Relaxed structures: K0.5Ag0.5TaO3/Sr0.5Ca0.5Sn0.25Ti0.75O3 on K0.5Ag0.5TaO3(001)

Each layer is strained to the substrate's lattice, and an alloy is one ordered cell. In a superlattice, the layers' middles were held while the interfaces relaxed.

Bulk Sr0.5Ca0.5Sn0.25Ti0.75O3, strained in its (001) plane, started from a⁻a⁻c⁻ tilts (Sr0.5Ca0.5Sn0.25Ti0.75O3), relaxed in r2SCAN:
{"group": "P-1", "cell": {"a": 5.598, "b": 5.598, "c": 7.729, "alpha": 90.08, "beta": 90.09, "gamma": 90.0}, "sites": [["Ca", "2i", 0.4971, 0.9707, 0.2581], ["O", "2i", 0.0739, 0.0119, 0.7431], ["O", "2i", 0.2221, 0.7091, 0.0228], ["O", "2i", 0.234, 0.7334, 0.4776], ["O", "2i", 0.2714, 0.2279, 0.4609], ["O", "2i", 0.2945, 0.2169, 0.0446], ["O", "2i", 0.4471, 0.4677, 0.7483], ["Sn", "1a", 0, 0, 0], ["Sr", "2i", 0.0031, 0.4823, 0.2548], ["Ti", "1b", 0, 0, 0.5], ["Ti", "1e", 0.5, 0.5, 0], ["Ti", "1h", 0.5, 0.5, 0.5]]}

A superlattice of the two layers (6 Ag, 6 Ca, 5 K, 72 O, 3 Sn, 7 Sr, 11 Ta and 10 Ti atoms), relaxed in r2SCAN:
120
Lattice="5.598 0 0 0 5.598 0 0.0332 0.0411 47.0063" pbc="T T T"
Ta 0.006 0.052 0.044
Ti 2.83 2.882 0.029
O 4.291 4.066 0.162
K 2.808 0.003 1.973
O 0.064 0.125 1.984
O 2.679 2.717 1.974
Ag 0.026 2.824 1.963
Ta 2.788 2.785 3.94
O 4.216 4.184 3.888
O 4.165 1.377 3.972
O 1.419 4.241 3.961
Ta 5.596 5.595 4.003
O 1.362 1.43 4.06
O 2.824 2.824 5.964
Ag 5.588 2.8 5.964
K 2.796 5.596 5.967
O 5.571 5.567 5.968
O 1.401 1.398 7.957
O 4.197 1.398 7.96
Ta 2.799 2.799 7.96
O 1.401 4.2 7.96
O 4.197 4.2 7.963
Ta 5.598 5.598 7.96
O 2.797 2.797 9.95
Ag 5.598 2.799 9.95
K 2.799 5.598 9.95
O 5.599 5.6 9.95
O 1.401 1.398 11.942
O 4.197 1.398 11.94
Ta 2.799 2.799 11.94
O 1.401 4.2 11.94
O 4.197 4.2 11.937
Ta 5.598 5.598 11.94
O 2.801 2.801 13.93
Ag 5.598 2.799 13.93
K 2.799 5.598 13.93
O 5.597 5.596 13.93
O 1.382 1.418 15.837
O 4.18 1.388 15.911
Ta 2.811 2.783 15.928
O 1.409 4.222 15.922
Ta 0.022 5.596 15.901
O 4.209 4.194 15.979
O 0.076 0.141 17.9
O 2.682 2.715 17.899
Ag 0.038 2.784 17.876
K 2.817 5.592 17.869
O 4.371 4.033 19.628
O 4.071 1.22 19.946
Ta 2.821 2.822 19.917
O 1.582 4.333 19.901
Ta 5.593 5.593 19.86
O 1.351 1.452 20.099
O 3.017 2.992 21.832
O 5.452 5.322 21.804
Sr 2.75 0.034 21.932
Ag 5.564 2.806 21.988
O 1.293 1.584 23.531
O 3.978 1.235 23.81
Sn 5.602 5.588 23.828
Ti 2.817 2.782 23.891
O 1.623 4.338 23.934
O 4.332 4.005 24.218
O 0.175 0.385 25.827
O 2.593 2.547 25.78
Ca 0.089 2.763 25.783
Sr 2.835 5.581 25.796
O 4.387 4.088 27.369
O 1.553 4.311 27.576
Ti 2.671 2.799 27.73
Ti 5.49 5.551 27.679
O 4.122 1.286 27.836
O 1.299 1.585 28.023
Sr 2.676 0.029 29.592
Ca 5.401 2.784 29.568
O 3.024 3.11 29.614
O 5.551 5.196 29.572
O 1.227 1.663 31.205
O 3.982 1.259 31.372
Ti 2.812 2.815 31.55
Sn 5.611 5.614 31.55
O 1.641 4.371 31.727
O 4.397 3.966 31.895
O 0.081 0.433 33.535
O 2.634 2.522 33.495
Ca 0.18 2.835 33.545
Sr 2.914 5.6 33.519
O 4.34 4.1 35.112
O 1.51 4.31 35.24
Ti 2.817 2.821 35.414
Ti 5.616 5.62 35.414
O 4.124 1.332 35.588
O 1.294 1.542 35.716
Sr 2.72 0.042 37.309
Ca 5.454 2.807 37.283
O 3 3.121 37.333
O 5.553 5.209 37.293
O 1.234 1.681 38.935
O 3.989 1.267 39.116
Ti 2.824 2.827 39.285
Sn 0.03 5.627 39.282
O 1.66 4.39 39.451
O 4.413 3.973 39.634
O 2.604 2.55 41.235
O 0.098 0.431 41.274
Ca 0.236 2.854 41.289
Sr 2.964 5.6 41.252
O 4.352 4.042 42.863
Ti 2.977 2.824 43.145
O 1.519 4.383 43.055
Ti 0.152 0.097 43.168
O 4.056 1.293 43.251
O 1.223 1.575 43.49
Sr 2.83 0.054 45.07
Ca 5.615 2.927 45.132
O 3.014 3.037 45.076
O 5.471 5.322 45.069
O 1.358 1.471 46.716
O 4.168 1.347 46.872
O 1.501 4.268 46.942
